Relaxed crystal structures

Co2Pt3Ga (Immm), relaxed in r2SCAN:
{"group": "Immm", "cell": {"a": 3.892, "b": 11.777, "c": 7.239}, "sites": [["Co", "2a", 0, 0, 0], ["Ga", "4g", 0, 0.3315, 0], ["Co", "2c", 0.5, 0.5, 0], ["Co", "4h", 0, 0.3414, 0.5], ["Pt", "4j", 0.5, 0, 0.2533], ["Pt", "8l", 0, 0.167, 0.2504]]}

Co3Pt7Ga2 (Immm), relaxed in r2SCAN:
{"group": "Immm", "cell": {"a": 3.919, "b": 11.665, "c": 7.424}, "sites": [["Pt", "2a", 0, 0, 0], ["Ga", "4g", 0, 0.3275, 0], ["Co", "2c", 0.5, 0.5, 0], ["Co", "4h", 0, 0.3431, 0.5], ["Pt", "4j", 0.5, 0, 0.2671], ["Pt", "8l", 0, 0.1683, 0.2606]]}

Co3Pt7Ga2 (P-3m1), relaxed in r2SCAN:
{"group": "P-3m1", "cell": {"a": 5.457, "c": 6.658}, "sites": [["Pt", "1a", 0, 0, 0], ["Co", "3e", 0.5, 0, 0], ["Ga", "2d", "1/3", "2/3", 0.3296], ["Pt", "6i", 0.8315, 0.1685, 0.3233]]}
